Relaxed surfaces of Ca2FeTeO6 (P21/c)

Miller indices refer to the conventional cell with roughly a = 5.5 Å, b = 5.6 Å, c = 9.5 Å, beta = 125.0°. A slab's termination, or an adsorbate's site, needn't be the most stable one. Unless it was free, the lattice is the bulk crystal's, which may come from another functional.

A (011) slab (8 Ca, 4 Fe, 24 O and 4 Te atoms), relaxed in r2SCAN+U with the first 18 atoms held:
40
Lattice="5.4807 0 0 -0.1034 9.5408 0 0 0 24.1683" pbc="T T F"
O 3.948 1.251 9.094
Ca 5.428 3.403 9.346
O 4.92 8.284 9.42
O 4.325 5.469 9.507
O 1.762 6.411 9.525
O 2.232 3.756 9.745
Ca 2.636 8.566 9.871
O 1.03 1.001 10.003
Fe 2.792 2.062 10.757
Fe 0 6.833 10.757
O 4.554 3.124 11.511
Ca 2.845 5.099 11.642
O 3.352 0.368 11.769
O 3.719 7.254 11.988
O 1.156 8.196 12.007
O 0.56 5.381 12.094
Ca 0.156 0.721 12.168
O 1.636 2.874 12.419
Fe 2.931 8.226 6.851
O 4.305 9.485 6.871
O 3.342 6.452 7.138
Ca 2.886 1.956 7.171
O 0.672 1.864 7.532
O 3.836 3.841 7.542
O 1.183 4.735 7.483
O 1.363 8.772 7.736
Ca 0.065 6.606 7.777
Te 0.042 0.375 8.449
Te 2.748 5.081 8.426
Te 0.049 3.772 13.053
Te 2.738 8.52 13.106
O 3.962 4.643 13.666
Ca 0.003 6.653 13.941
O 2.001 0.511 14.136
O 4.952 2.123 14.067
O 4.438 8.764 14.1
Ca 2.741 2.835 14.382
O 2.126 7.321 14.371
O 1.018 4.353 14.551
Fe 0.224 0.523 14.815

A (011) slab with OH added as an adsorbate (8 Ca, 4 Fe, 1 H, 25 O and 4 Te atoms, net moment 1 μB), relaxed in r2SCAN+U with the first 11 atoms held:
42
Lattice="5.4807 0 0 -0.1034 9.5408 0 0 0 24.1683" pbc="T T F"
Fe 2.931 8.226 6.852
O 4.305 9.485 6.872
O 3.342 6.452 7.14
Ca 2.886 1.956 7.172
O 0.672 1.864 7.533
O 3.836 3.841 7.543
O 1.183 4.735 7.484
O 1.363 8.772 7.737
Ca 0.065 6.606 7.778
Te 0.042 0.375 8.45
Te 2.748 5.081 8.427
O 3.968 1.324 9.136
Ca -0.014 3.456 9.195
O 4.862 8.314 9.361
O 4.3 5.521 9.505
O 1.753 6.373 9.511
O 2.268 3.683 9.752
O 1.162 0.868 9.964
Ca 2.589 8.48 9.997
Fe 2.811 2.044 10.813
Fe -0.04 6.829 10.784
O 4.473 2.988 11.351
O 3.348 0.348 11.722
Ca 2.76 5.177 11.673
O 0.46 5.239 11.909
O 1.217 8.129 11.944
O 3.752 7.273 11.959
Ca 0.151 0.574 12.092
O 1.563 2.679 12.242
Te 5.437 3.649 12.936
Te 2.765 8.506 13.137
O 3.898 4.54 13.551
O 4.865 2.032 13.837
O 1.922 0.407 13.94
Ca 0.015 6.596 13.877
O 4.469 8.793 14.034
O 1.004 4.306 14.325
O 2.178 7.181 14.28
Ca 2.617 2.665 14.477
Fe 0.236 0.632 15.021
O 1.436 1.648 16.221
H 1.085 1.981 17.048

A (011) slab with OH added as an adsorbate (8 Ca, 4 Fe, 1 H, 25 O and 4 Te atoms, net moment 1 μB), relaxed in r2SCAN+U with the first 11 atoms held:
42
Lattice="5.4807 0 0 -0.1034 9.5408 0 0 0 24.1683" pbc="T T F"
Fe 2.931 8.226 6.852
O 4.305 9.485 6.872
O 3.342 6.452 7.14
Ca 2.886 1.956 7.172
O 0.672 1.864 7.533
O 3.836 3.841 7.543
O 1.183 4.735 7.484
O 1.363 8.772 7.737
Ca 0.065 6.606 7.778
Te 0.042 0.375 8.45
Te 2.748 5.081 8.427
O 3.969 1.324 9.136
Ca -0.014 3.457 9.195
O 4.862 8.315 9.362
O 4.298 5.523 9.507
O 1.753 6.372 9.511
O 2.266 3.683 9.748
O 1.166 0.868 9.963
Ca 2.591 8.48 9.999
Fe 2.811 2.043 10.81
Fe -0.039 6.827 10.788
O 4.464 2.997 11.343
O 3.358 0.345 11.728
Ca 2.761 5.172 11.665
O 0.459 5.235 11.914
O 1.219 8.124 11.94
O 3.757 7.276 11.972
Ca 0.162 0.588 12.092
O 1.561 2.681 12.236
Te 5.425 3.644 12.939
Te 2.758 8.505 13.138
O 3.89 4.548 13.549
O 4.843 2.042 13.831
O 1.889 0.4 13.914
Ca 0.019 6.583 13.882
O 4.479 8.798 14.05
O 0.996 4.299 14.331
O 2.18 7.185 14.292
Ca 2.598 2.642 14.449
Fe 0.194 0.572 15.058
O 1.28 1.664 16.214
H 0.837 2.239 16.841

A (011) slab with OH added as an adsorbate (8 Ca, 4 Fe, 1 H, 25 O and 4 Te atoms, net moment 1 μB), relaxed in r2SCAN+U with the first 11 atoms held:
42
Lattice="5.4807 0 0 -0.1034 9.5408 0 0 0 24.1683" pbc="T T F"
Fe 2.931 8.226 6.852
O 4.305 9.485 6.872
O 3.342 6.452 7.14
Ca 2.886 1.956 7.172
O 0.672 1.864 7.533
O 3.836 3.841 7.543
O 1.183 4.735 7.484
O 1.363 8.772 7.737
Ca 0.065 6.606 7.778
Te 0.042 0.375 8.45
Te 2.748 5.081 8.427
O 3.963 1.267 9.11
Ca -0.018 3.435 9.218
O 4.883 8.267 9.36
O 4.329 5.564 9.536
O 1.715 6.401 9.517
O 2.255 3.757 9.763
Ca 2.612 8.53 9.915
O 1.121 0.859 9.954
Fe 2.805 2.037 10.79
Fe -0.04 6.84 10.843
O 4.537 3.034 11.383
O 3.4 0.245 11.728
Ca 2.708 5.09 11.717
O 1.181 8.092 11.786
O 3.8 7.202 11.903
O 0.419 5.337 11.979
Ca 0.186 0.666 12.058
O 1.541 2.788 12.355
Te 5.395 3.64 12.993
Te 2.768 8.478 13.07
O 3.859 4.555 13.606
O 1.84 0.325 13.85
O 4.792 2.031 13.885
Ca -0.05 6.504 14.008
O 4.446 8.721 14.05
O 2.168 7.097 14.133
O 0.915 4.33 14.423
Ca 2.561 2.642 14.462
Fe 0.16 0.534 15.022
O 1.283 1.575 16.198
H 0.845 2.13 16.847

A (011) slab with O added as an adsorbate (8 Ca, 4 Fe, 25 O and 4 Te atoms), relaxed in r2SCAN+U with the first 11 atoms held:
41
Lattice="5.4807 0 0 -0.1034 9.5408 0 0 0 24.1683" pbc="T T F"
Fe 2.931 8.226 6.852
O 4.305 9.485 6.872
O 3.342 6.452 7.14
Ca 2.886 1.956 7.172
O 0.672 1.864 7.533
O 3.836 3.841 7.543
O 1.183 4.735 7.484
O 1.363 8.772 7.737
Ca 0.065 6.606 7.778
Te 0.042 0.375 8.45
Te 2.748 5.081 8.427
O 3.989 1.31 9.125
Ca -0.01 3.439 9.152
O 4.843 8.317 9.367
O 4.336 5.556 9.539
O 1.754 6.38 9.523
O 2.239 3.745 9.759
O 1.14 0.836 9.954
Ca 2.587 8.489 9.98
Fe 2.787 2.027 10.774
Fe -0.027 6.785 10.844
O 4.51 3.191 11.29
Ca 2.787 5.098 11.659
O 3.277 0.233 11.8
Ca 0.077 0.525 11.94
O 1.133 8.078 11.974
O 3.744 7.186 12.119
O 0.602 5.262 12.331
O 1.533 2.718 12.404
Te 5.378 3.575 12.923
Te 2.686 8.457 13.191
O 4.66 1.929 13.576
O 3.9 4.52 13.648
Ca 5.309 6.652 13.998
O 1.895 0.359 14.101
O 4.368 8.768 14.183
Ca 2.683 2.589 14.431
O 2.058 7.159 14.353
Fe 0.112 0.713 14.829
O 0.761 3.765 14.805
O 0.74 2.532 15.638

A (011) slab with O added as an adsorbate (8 Ca, 4 Fe, 25 O and 4 Te atoms), relaxed in r2SCAN+U with the first 11 atoms held:
41
Lattice="5.4807 0 0 -0.1034 9.5408 0 0 0 24.1683" pbc="T T F"
Fe 2.931 8.226 6.852
O 4.305 9.485 6.872
O 3.342 6.452 7.14
Ca 2.886 1.956 7.172
O 0.672 1.864 7.533
O 3.836 3.841 7.543
O 1.183 4.735 7.484
O 1.363 8.772 7.737
Ca 0.065 6.606 7.778
Te 0.042 0.375 8.45
Te 2.748 5.081 8.427
O 3.972 1.321 9.14
Ca -0.015 3.457 9.194
O 4.867 8.317 9.37
O 4.3 5.524 9.503
O 1.755 6.374 9.508
O 2.266 3.687 9.755
O 1.173 0.871 9.955
Ca 2.591 8.48 9.989
Fe 2.802 2.054 10.828
Fe -0.039 6.819 10.788
O 4.468 2.986 11.344
O 3.344 0.342 11.73
Ca 2.747 5.171 11.698
O 0.444 5.233 11.913
O 1.222 8.12 11.919
Ca 0.144 0.568 12.041
O 3.765 7.274 11.989
O 1.56 2.677 12.242
Te 5.429 3.637 12.934
Te 2.75 8.505 13.13
O 3.892 4.521 13.566
O 4.854 2.003 13.804
O 1.836 0.399 13.885
Ca -0.007 6.572 13.918
O 4.451 8.825 14.078
O 1.001 4.309 14.313
O 2.163 7.186 14.277
Ca 2.573 2.675 14.62
Fe 0.237 0.67 15.018
O 1.104 1.659 16.127

A (011) slab with O added as an adsorbate (8 Ca, 4 Fe, 25 O and 4 Te atoms, net moment 2 μB), relaxed in r2SCAN+U with the first 11 atoms held:
41
Lattice="5.4807 0 0 -0.1034 9.5408 0 0 0 24.1683" pbc="T T F"
Fe 2.931 8.226 6.852
O 4.305 9.485 6.872
O 3.342 6.452 7.14
Ca 2.886 1.956 7.172
O 0.672 1.864 7.533
O 3.836 3.841 7.543
O 1.183 4.735 7.484
O 1.363 8.772 7.737
Ca 0.065 6.606 7.778
Te 0.042 0.375 8.45
Te 2.748 5.081 8.427
O 3.97 1.27 9.116
Ca -0.017 3.435 9.215
O 4.883 8.272 9.366
O 4.331 5.564 9.534
O 1.717 6.4 9.513
O 2.257 3.758 9.768
O 1.134 0.863 9.943
Ca 2.61 8.529 9.911
Fe 2.803 2.044 10.807
Fe -0.043 6.829 10.849
O 4.555 3.009 11.386
O 3.384 0.241 11.734
Ca 2.696 5.08 11.745
O 1.182 8.083 11.764
O 3.802 7.198 11.921
Ca 0.167 0.652 12.007
O 0.406 5.33 11.985
O 1.557 2.788 12.388
Te 5.404 3.632 12.995
Te 2.756 8.469 13.069
O 3.859 4.526 13.617
O 1.769 0.308 13.809
O 4.803 1.987 13.858
Ca 5.398 6.491 14.051
O 2.144 7.089 14.122
O 4.406 8.741 14.091
O 0.906 4.341 14.423
Ca 2.53 2.679 14.614
Fe 0.202 0.624 14.993
O 1.134 1.55 16.106

A (011) slab with O2H added as an adsorbate (8 Ca, 4 Fe, 1 H, 26 O and 4 Te atoms, net moment 1 μB), relaxed in r2SCAN+U with the first 11 atoms held:
43
Lattice="5.4807 0 0 -0.1034 9.5408 0 0 0 24.1683" pbc="T T F"
Fe 2.931 8.226 6.852
O 4.305 9.485 6.872
O 3.342 6.452 7.14
Ca 2.886 1.956 7.172
O 0.672 1.864 7.533
O 3.836 3.841 7.543
O 1.183 4.735 7.484
O 1.363 8.772 7.737
Ca 0.065 6.606 7.778
Te 0.042 0.375 8.45
Te 2.748 5.081 8.427
O 3.996 1.293 9.151
Ca -0.01 3.45 9.165
O 4.856 8.31 9.401
O 4.316 5.533 9.522
O 1.76 6.398 9.521
O 2.25 3.739 9.757
O 1.167 0.851 9.929
Ca 2.574 8.513 10.03
Fe 2.805 2.08 10.796
Fe -0.054 6.843 10.839
O 4.628 3.087 11.354
Ca 2.809 5.121 11.634
O 3.274 0.339 11.877
Ca 0.062 0.7 11.877
O 1.096 8.244 12.029
O 0.546 5.381 12.133
O 3.665 7.27 12.105
O 1.654 2.854 12.411
Te 0.019 3.692 12.958
Te 2.636 8.537 13.204
O 3.919 4.549 13.588
O 4.843 1.977 13.707
Ca 5.344 6.616 14.01
O 1.812 0.479 14.179
O 4.332 8.792 14.218
O 2.015 7.272 14.394
Ca 2.737 2.78 14.537
O 0.847 4.141 14.61
Fe 0.047 0.654 14.876
H 5.271 3.424 15.772
O 4.625 2.853 16.286
O 5.407 1.644 16.462

A (011) slab with O2H added as an adsorbate (8 Ca, 4 Fe, 1 H, 26 O and 4 Te atoms, net moment 1 μB), relaxed in r2SCAN+U with the first 11 atoms held:
43
Lattice="5.4807 0 0 -0.1034 9.5408 0 0 0 24.1683" pbc="T T F"
Fe 2.931 8.226 6.852
O 4.305 9.485 6.872
O 3.342 6.452 7.14
Ca 2.886 1.956 7.172
O 0.672 1.864 7.533
O 3.836 3.841 7.543
O 1.183 4.735 7.484
O 1.363 8.772 7.737
Ca 0.065 6.606 7.778
Te 0.042 0.375 8.45
Te 2.748 5.081 8.427
O 3.993 1.293 9.148
Ca -0.013 3.45 9.179
O 4.851 8.306 9.388
O 4.314 5.523 9.523
O 1.767 6.407 9.513
O 2.25 3.74 9.76
O 1.158 0.847 9.94
Ca 2.581 8.52 10.03
Fe 2.811 2.078 10.786
Fe -0.059 6.863 10.819
O 4.629 3.044 11.399
Ca 2.811 5.129 11.628
O 3.298 0.358 11.901
Ca 0.1 0.754 11.929
O 1.1 8.26 12.036
O 0.532 5.377 12.05
O 3.653 7.276 12.071
O 1.639 2.814 12.392
Te 0.043 3.722 12.969
Te 2.648 8.533 13.191
O 3.939 4.573 13.581
O 4.897 2.047 13.859
Ca 5.399 6.593 13.986
O 1.803 0.473 14.189
O 4.356 8.771 14.182
O 2.048 7.281 14.401
Ca 2.732 2.796 14.468
O 0.965 4.292 14.496
Fe 0.044 0.6 14.894
O 3.816 1.542 16.546
O 5.2 1.091 16.686
H 3.346 0.836 17.01

A (011) slab with O2H added as an adsorbate (8 Ca, 4 Fe, 1 H, 26 O and 4 Te atoms, net moment 1 μB), relaxed in r2SCAN+U with the first 11 atoms held:
43
Lattice="5.4807 0 0 -0.1034 9.5408 0 0 0 24.1683" pbc="T T F"
Fe 2.931 8.226 6.852
O 4.305 9.485 6.872
O 3.342 6.452 7.14
Ca 2.886 1.956 7.172
O 0.672 1.864 7.533
O 3.836 3.841 7.543
O 1.183 4.735 7.484
O 1.363 8.772 7.737
Ca 0.065 6.606 7.778
Te 0.042 0.375 8.45
Te 2.748 5.081 8.427
O 3.99 1.3 9.137
Ca -0.017 3.445 9.188
O 4.853 8.302 9.376
O 4.314 5.517 9.527
O 1.767 6.405 9.515
O 2.249 3.742 9.765
O 1.145 0.854 9.947
Ca 2.583 8.524 10.003
Fe 2.809 2.074 10.772
Fe -0.052 6.867 10.823
O 4.61 3.035 11.454
Ca 2.811 5.143 11.625
O 3.336 0.366 11.843
Ca 0.126 0.761 11.969
O 3.672 7.276 12.026
O 1.136 8.263 12.013
O 0.529 5.383 12.072
O 1.618 2.825 12.385
Te 0.035 3.74 13.002
Te 2.7 8.546 13.142
O 3.932 4.587 13.608
O 4.939 2.068 14.003
Ca -0.027 6.63 14.028
O 1.879 0.497 14.106
O 4.407 8.798 14.09
Ca 2.707 2.799 14.382
O 2.115 7.307 14.38
O 0.987 4.329 14.507
Fe 0.145 0.533 14.919
H 1.478 8.628 16.613
O 0.507 8.663 16.598
O 0.332 0.552 16.792

A (011) slab with O2H added as an adsorbate (8 Ca, 4 Fe, 1 H, 26 O and 4 Te atoms, net moment 1 μB), relaxed in r2SCAN+U with the first 11 atoms held:
43
Lattice="5.4807 0 0 -0.1034 9.5408 0 0 0 24.1683" pbc="T T F"
Fe 2.931 8.226 6.852
O 4.305 9.485 6.872
O 3.342 6.452 7.14
Ca 2.886 1.956 7.172
O 0.672 1.864 7.533
O 3.836 3.841 7.543
O 1.183 4.735 7.484
O 1.363 8.772 7.737
Ca 0.065 6.606 7.778
Te 0.042 0.375 8.45
Te 2.748 5.081 8.427
O 3.957 1.261 9.108
Ca -0.013 3.434 9.213
O 4.879 8.267 9.359
O 4.333 5.559 9.536
O 1.717 6.398 9.517
O 2.258 3.76 9.762
Ca 2.608 8.528 9.923
O 1.112 0.859 9.958
Fe 2.803 2.039 10.772
Fe -0.065 6.845 10.85
O 4.561 3.012 11.375
Ca 2.705 5.106 11.712
O 3.358 0.265 11.752
O 1.158 8.105 11.786
O 3.759 7.216 11.854
O 0.419 5.343 11.999
Ca 0.164 0.653 12.07
O 1.575 2.809 12.337
Te 5.42 3.632 12.978
Te 2.733 8.469 13.071
O 3.871 4.534 13.591
O 1.819 0.309 13.922
O 4.857 2.013 13.874
O 4.423 8.673 14.004
Ca -0.064 6.473 14.062
O 2.148 7.056 14.098
Ca 2.643 2.612 14.381
O 0.909 4.299 14.449
Fe 0.069 0.447 15.078
H 0.72 3.04 16.189
O 1.342 2.315 16.369
O 0.463 1.2 16.755

A (011) slab with O2H added as an adsorbate (8 Ca, 4 Fe, 1 H, 26 O and 4 Te atoms, net moment 1 μB), relaxed in r2SCAN+U with the first 11 atoms held:
43
Lattice="5.4807 0 0 -0.1034 9.5408 0 0 0 24.1683" pbc="T T F"
Fe 2.931 8.226 6.852
O 4.305 9.485 6.872
O 3.342 6.452 7.14
Ca 2.886 1.956 7.172
O 0.672 1.864 7.533
O 3.836 3.841 7.543
O 1.183 4.735 7.484
O 1.363 8.772 7.737
Ca 0.065 6.606 7.778
Te 0.042 0.375 8.45
Te 2.748 5.081 8.427
O 3.972 1.345 9.136
Ca -0.009 3.454 9.197
O 4.858 8.328 9.354
O 4.304 5.511 9.51
O 1.729 6.354 9.51
O 2.278 3.685 9.764
O 1.163 0.883 9.953
Ca 2.577 8.462 9.969
Fe 2.828 2.03 10.771
Fe -0.061 6.802 10.844
O 4.504 2.949 11.401
O 3.309 0.371 11.722
Ca 2.786 5.159 11.717
O 3.669 7.274 11.783
O 1.193 8.158 11.907
O 0.491 5.221 12.022
Ca 0.124 0.565 12.051
O 1.603 2.651 12.244
Te 0.017 3.6 12.98
Te 2.742 8.454 13.069
O 3.941 4.45 13.613
O 4.48 8.692 13.825
O 4.974 1.948 13.901
O 1.95 0.32 14.052
O 2.27 7.025 14.149
Ca 0.031 6.525 14.157
Ca 2.721 2.551 14.304
O 1.07 4.16 14.415
Fe 0.113 0.375 15.049
H 1.515 7.78 16.16
O 0.552 7.743 16.271
O 0.233 9.109 16.731

A (011) slab with O2H added as an adsorbate (8 Ca, 4 Fe, 1 H, 26 O and 4 Te atoms, net moment 1 μB), relaxed in r2SCAN+U with the first 11 atoms held:
43
Lattice="5.4807 0 0 -0.1034 9.5408 0 0 0 24.1683" pbc="T T F"
Fe 2.931 8.226 6.852
O 4.305 9.485 6.872
O 3.342 6.452 7.14
Ca 2.886 1.956 7.172
O 0.672 1.864 7.533
O 3.836 3.841 7.543
O 1.183 4.735 7.484
O 1.363 8.772 7.737
Ca 0.065 6.606 7.778
Te 0.042 0.375 8.45
Te 2.748 5.081 8.427
O 3.99 1.303 9.135
Ca -0.018 3.442 9.196
O 4.851 8.301 9.371
O 4.315 5.515 9.526
O 1.768 6.406 9.512
O 2.249 3.743 9.766
O 1.141 0.854 9.95
Ca 2.585 8.528 10.002
Fe 2.808 2.079 10.775
Fe -0.049 6.868 10.825
O 4.599 3.041 11.476
Ca 2.818 5.142 11.633
O 3.339 0.373 11.836
Ca 0.128 0.769 11.984
O 3.661 7.282 12.005
O 1.131 8.263 12.026
O 0.533 5.389 12.089
O 1.61 2.824 12.39
Te 0.039 3.75 13.019
Te 2.706 8.551 13.131
O 3.937 4.598 13.631
O 4.95 2.08 14.029
O 4.423 8.816 14.05
O 1.882 0.496 14.098
Ca -0.018 6.637 14.069
Ca 2.712 2.795 14.387
O 2.157 7.311 14.386
O 1.001 4.335 14.52
Fe 0.151 0.529 14.922
H 1.531 8.418 16.283
O 0.577 8.469 16.476
O 0.44 0.348 16.765

A (011) slab with O2H added as an adsorbate (8 Ca, 4 Fe, 1 H, 26 O and 4 Te atoms, net moment 1 μB), relaxed in r2SCAN+U with the first 11 atoms held:
43
Lattice="5.4807 0 0 -0.1034 9.5408 0 0 0 24.1683" pbc="T T F"
Fe 2.931 8.226 6.852
O 4.305 9.485 6.872
O 3.342 6.452 7.14
Ca 2.886 1.956 7.172
O 0.672 1.864 7.533
O 3.836 3.841 7.543
O 1.183 4.735 7.484
O 1.363 8.772 7.737
Ca 0.065 6.606 7.778
Te 0.042 0.375 8.45
Te 2.748 5.081 8.427
O 3.988 1.292 9.14
Ca -0.015 3.446 9.179
O 4.854 8.303 9.381
O 4.314 5.522 9.524
O 1.77 6.407 9.517
O 2.246 3.741 9.762
O 1.151 0.853 9.944
Ca 2.586 8.53 10.015
Fe 2.813 2.076 10.785
Fe -0.049 6.867 10.818
O 4.611 3.042 11.4
Ca 2.795 5.149 11.621
O 3.339 0.351 11.872
Ca 0.131 0.741 11.958
O 1.144 8.246 12.002
O 0.52 5.376 12.071
O 3.701 7.273 12.083
O 1.609 2.834 12.394
Te 0.003 3.728 12.971
Te 2.684 8.535 13.175
O 3.896 4.566 13.577
O 4.886 2.051 13.889
Ca 5.405 6.615 13.994
O 1.833 0.473 14.094
O 4.385 8.802 14.202
Ca 2.687 2.747 14.423
O 2.068 7.286 14.38
O 0.896 4.305 14.531
Fe 0.12 0.608 14.923
H 0.607 3.125 15.96
O 1.129 2.378 16.342
O 0.156 1.337 16.646

A (011) slab (8 Ca, 4 Fe, 24 O and 4 Te atoms), relaxed in r2SCAN+U with the first 11 atoms held:
40
Lattice="5.4807 0 0 -0.1034 9.5408 0 0 0 24.1683" pbc="T T F"
Fe 2.931 8.226 6.852
O 4.305 9.485 6.872
O 3.342 6.452 7.14
Ca 2.886 1.956 7.172
O 0.672 1.864 7.533
O 3.836 3.841 7.543
O 1.183 4.735 7.484
O 1.363 8.772 7.737
Ca 0.065 6.606 7.778
Te 0.042 0.375 8.45
Te 2.748 5.081 8.427
O 4.01 1.305 9.161
Ca -0.018 3.456 9.181
O 4.854 8.314 9.403
O 4.31 5.525 9.523
O 1.762 6.401 9.519
O 2.247 3.735 9.757
O 1.179 0.849 9.922
Ca 2.575 8.507 10.061
Fe 2.796 2.066 10.781
Fe -0.075 6.871 10.845
O 4.584 3.035 11.423
Ca 2.779 5.136 11.621
O 3.316 0.347 11.916
Ca 0.068 0.786 11.856
O 0.499 5.359 12.051
O 3.621 7.264 12.068
O 1.085 8.311 12.057
O 1.58 2.79 12.368
Te 0.002 3.713 12.99
Te 2.651 8.524 13.227
O 3.9 4.574 13.588
O 4.886 2.072 13.956
Ca 5.357 6.56 14.007
O 1.989 0.492 14.271
O 4.297 8.631 14.287
Ca 2.685 2.765 14.353
O 1.96 7.27 14.391
O 0.953 4.294 14.496
Fe 0.139 0.455 14.658

A (011) slab with OH added as an adsorbate (8 Ca, 4 Fe, 1 H, 25 O and 4 Te atoms, net moment 1 μB), relaxed in r2SCAN+U with the first 11 atoms held:
42
Lattice="5.4807 0 0 -0.1034 9.5408 0 0 0 24.1683" pbc="T T F"
Fe 0.224 0.523 6.852
O 1.018 4.353 7.116
Ca 2.741 2.835 7.285
O 2.126 7.321 7.296
O 2.001 0.511 7.531
O 4.952 2.123 7.6
O 4.438 8.764 7.567
Ca 0.003 6.653 7.726
O 3.962 4.643 8.001
Te 0.049 3.772 8.614
Te 2.738 8.52 8.561
O 1.634 2.879 9.263
O 0.524 5.416 9.591
O 3.783 7.252 9.637
Ca 0.137 0.788 9.708
O 1.149 8.216 9.683
O 3.353 0.347 9.838
Ca 2.82 5.142 9.982
O 4.603 3.075 10.165
Fe 2.823 2.132 10.945
Fe 0.022 6.879 10.878
O 1.182 0.993 11.671
O 2.254 3.863 11.846
Ca 2.707 8.606 11.753
O 1.695 6.494 11.929
O 4.314 5.66 11.993
O 4.996 8.373 12.077
Ca -0.029 3.522 12.521
O 4.023 1.279 12.589
Te 0.16 0.411 13.206
Te 2.708 5.245 13.164
O 1.537 8.828 13.713
Ca -0.002 6.896 13.932
O 0.698 1.943 14.125
O 3.77 4.018 14.084
O 1.102 4.943 14.053
O 3.224 6.703 14.286
Ca 2.923 2.003 14.653
O 4.628 9.159 14.673
Fe 2.861 8.499 15.136
O 2.656 0.509 16.336
H 1.959 0.456 16.99

A (011) slab with OH added as an adsorbate (8 Ca, 4 Fe, 1 H, 25 O and 4 Te atoms, net moment 1 μB), relaxed in r2SCAN+U with the first 11 atoms held:
42
Lattice="5.4807 0 0 -0.1034 9.5408 0 0 0 24.1683" pbc="T T F"
Fe 0.224 0.523 6.852
O 1.018 4.353 7.116
Ca 2.741 2.835 7.285
O 2.126 7.321 7.296
O 2.001 0.511 7.531
O 4.952 2.123 7.6
O 4.438 8.764 7.567
Ca 0.003 6.653 7.726
O 3.962 4.643 8.001
Te 0.049 3.772 8.614
Te 2.738 8.52 8.561
O 1.625 2.851 9.27
O 0.557 5.381 9.592
Ca 0.16 0.801 9.661
O 3.698 7.248 9.668
O 1.163 8.282 9.669
O 3.388 0.36 9.85
Ca 2.838 5.102 10.044
O 4.594 3.077 10.178
Fe 2.826 2.077 10.921
Fe -0.003 6.847 10.852
Ca 2.643 8.514 11.648
O 1.144 0.933 11.703
O 2.245 3.746 11.928
O 1.765 6.407 12.099
O 4.303 5.542 12.195
O 4.928 8.317 12.2
Ca 5.436 3.448 12.562
O 3.998 1.256 12.663
Te 0.115 0.336 13.198
Te 2.706 5.123 13.241
O 1.552 8.752 13.746
Ca 0.003 6.725 13.886
O 0.679 1.797 14.215
O 3.751 3.905 14.211
O 1.114 4.805 14.163
O 3.223 6.588 14.524
Ca 2.897 1.92 14.668
O 4.557 9.1 14.729
Fe 2.873 8.345 15.032
O 2.456 0.087 16.323
H 1.514 0.114 16.523

A (011) slab with OH added as an adsorbate (8 Ca, 4 Fe, 1 H, 25 O and 4 Te atoms, net moment 1 μB), relaxed in r2SCAN+U with the first 11 atoms held:
42
Lattice="5.4807 0 0 -0.1034 9.5408 0 0 0 24.1683" pbc="T T F"
Fe 0.224 0.523 6.852
O 1.018 4.353 7.116
Ca 2.741 2.835 7.285
O 2.126 7.321 7.296
O 2.001 0.511 7.531
O 4.952 2.123 7.6
O 4.438 8.764 7.567
Ca 0.003 6.653 7.726
O 3.962 4.643 8.001
Te 0.049 3.772 8.614
Te 2.738 8.52 8.561
O 1.633 2.881 9.265
O 0.524 5.415 9.593
O 3.784 7.25 9.635
Ca 0.14 0.787 9.712
O 1.151 8.219 9.685
O 3.353 0.348 9.838
Ca 2.819 5.136 9.984
O 4.6 3.074 10.164
Fe 2.825 2.128 10.941
Fe 0.02 6.884 10.877
O 1.163 1.031 11.681
Ca 2.71 8.609 11.754
O 2.263 3.86 11.861
O 1.7 6.49 11.923
O 4.321 5.656 11.989
O 4.997 8.381 12.06
Ca -0.016 3.519 12.528
O 4.016 1.278 12.612
Te 0.161 0.409 13.219
Te 2.722 5.255 13.16
O 1.535 8.831 13.686
Ca 0.024 6.91 13.936
O 3.787 4.041 14.096
O 1.124 4.953 14.064
O 0.692 1.94 14.152
O 3.241 6.754 14.241
Ca 2.923 2.015 14.628
O 4.666 9.124 14.695
Fe 2.864 8.487 15.15
O 2.552 0.438 16.297
H 1.659 0.451 16.652

A (011) slab with OH added as an adsorbate (8 Ca, 4 Fe, 1 H, 25 O and 4 Te atoms, net moment 1 μB), relaxed in r2SCAN+U with the first 11 atoms held:
42
Lattice="5.4807 0 0 -0.1034 9.5408 0 0 0 24.1683" pbc="T T F"
Fe 0.224 0.523 6.852
O 1.018 4.353 7.116
Ca 2.741 2.835 7.285
O 2.126 7.321 7.296
O 2.001 0.511 7.531
O 4.952 2.123 7.6
O 4.438 8.764 7.567
Ca 0.003 6.653 7.726
O 3.962 4.643 8.001
Te 0.049 3.772 8.614
Te 2.738 8.52 8.561
O 1.618 2.812 9.307
O 0.55 5.354 9.596
O 3.734 7.278 9.645
Ca 0.122 0.74 9.701
O 1.177 8.268 9.655
O 3.352 0.4 9.837
Ca 2.85 5.181 10.05
O 4.519 3.068 10.152
Fe 0.024 6.885 10.844
Fe 2.842 2.128 10.953
O 1.296 1.025 11.619
Ca 2.679 8.536 11.712
O 2.299 3.77 11.867
O 1.792 6.423 12
O 4.976 8.485 12.029
O 4.32 5.602 12.126
O 4.086 1.457 12.424
Ca -0.006 3.573 12.564
Te 0.162 0.443 13.147
Te 2.75 5.214 13.236
O 1.488 8.837 13.692
Ca 0.037 6.891 13.825
O 0.753 1.951 14.067
O 1.127 4.94 14.105
O 3.749 3.938 14.164
O 3.294 6.686 14.379
Ca 2.993 1.862 14.641
O 4.452 9.385 14.567
Fe 2.82 8.37 15.202
O 2.503 0.317 16.34
H 1.628 0.342 16.733

A (011) slab with O added as an adsorbate (8 Ca, 4 Fe, 25 O and 4 Te atoms), relaxed in r2SCAN+U with the first 11 atoms held:
41
Lattice="5.4807 0 0 -0.1034 9.5408 0 0 0 24.1683" pbc="T T F"
Fe 0.224 0.523 6.852
O 1.018 4.353 7.116
Ca 2.741 2.835 7.285
O 2.126 7.321 7.296
O 2.001 0.511 7.531
O 4.952 2.123 7.6
O 4.438 8.764 7.567
Ca 0.003 6.653 7.726
O 3.962 4.643 8.001
Te 0.049 3.772 8.614
Te 2.738 8.52 8.561
O 1.65 2.906 9.289
O 0.526 5.415 9.588
O 3.787 7.247 9.617
O 1.16 8.218 9.71
O 3.323 0.339 9.858
Ca 0.119 0.744 9.925
Ca 2.807 5.136 9.937
O 4.621 3.076 10.149
Fe 2.854 2.105 10.828
Fe -0.011 6.903 10.905
O 4.313 5.597 11.814
O 1.746 6.417 11.822
Ca 2.62 8.548 11.826
O 1.376 0.924 11.941
O 4.907 8.573 11.868
O 2.369 3.751 11.992
O 4.257 1.577 12.338
Ca 0.044 3.609 12.45
Te 2.819 5.342 13.076
Te 5.468 0.384 13.235
O 0.983 8.526 13.934
O 3.414 6.941 13.951
Ca 2.824 2.232 14.082
O 3.973 4.274 14.126
O 1.298 4.927 14.076
O 0.605 1.788 14.308
O 3.901 0.06 14.404
Ca 0.031 6.448 15.025
Fe 2.53 8.258 15.085
O 1.66 7.35 16.287
